Relaxed surfaces of Sc3As2Te (I4/mmm)

Miller indices refer to the conventional cell with roughly a = 4.0 Å, c = 16.7 Å. A slab's termination, or an adsorbate's site, needn't be the most stable one. Unless it was free, the lattice is the bulk crystal's, which may come from another functional.

A (001) slab (4 As, 6 Sc and 2 Te atoms), relaxed in r2SCAN with the first 4 atoms held:
12
Lattice="3.9792 0 0 0 3.9792 0 0 0 28.9182" pbc="T T F"
Te 0 0 13.08
Sc 1.99 1.99 13.08
As 1.99 1.99 15.838
Sc 0 0 16.042
As 0 0 7.416
Sc 1.99 1.99 7.665
Sc 0 0 10.102
As 1.99 1.99 10.314
Sc 1.99 1.99 18.56
As 0 0 18.658
Sc 0 0 21.197
Te 1.99 1.99 21.811

A (110) slab (10 As, 15 Sc and 5 Te atoms), relaxed in r2SCAN:
30
Lattice="5.6275 0 0 -2.8137 8.3884 0 0 0 26.1549" pbc="T T F"
Te 2.814 0 7.028
Sc 0 0 7.487
As 0 2.778 7.479
As 2.814 5.61 7.479
Sc 2.814 2.967 7.719
Sc 0 5.422 7.719
Sc 2.814 0 10.104
Te 0 0 10.251
As 2.814 2.75 10.331
Sc 0 2.941 10.317
Sc 2.814 5.447 10.317
As 0 5.638 10.331
Sc 0 0 13.077
Te 2.814 0 13.077
As 0 2.759 13.077
Sc 2.814 2.945 13.077
Sc 0 5.443 13.077
As 2.814 5.629 13.077
As 2.814 2.75 15.824
Sc 0 2.941 15.838
Sc 2.814 5.447 15.838
As 0 5.638 15.824
Te 0 0 15.904
Sc 2.814 0 16.051
Sc 2.814 2.967 18.436
Sc 0 5.422 18.436
Sc 0 0 18.668
As 0 2.778 18.676
As 2.814 5.61 18.676
Te 2.814 0 19.127
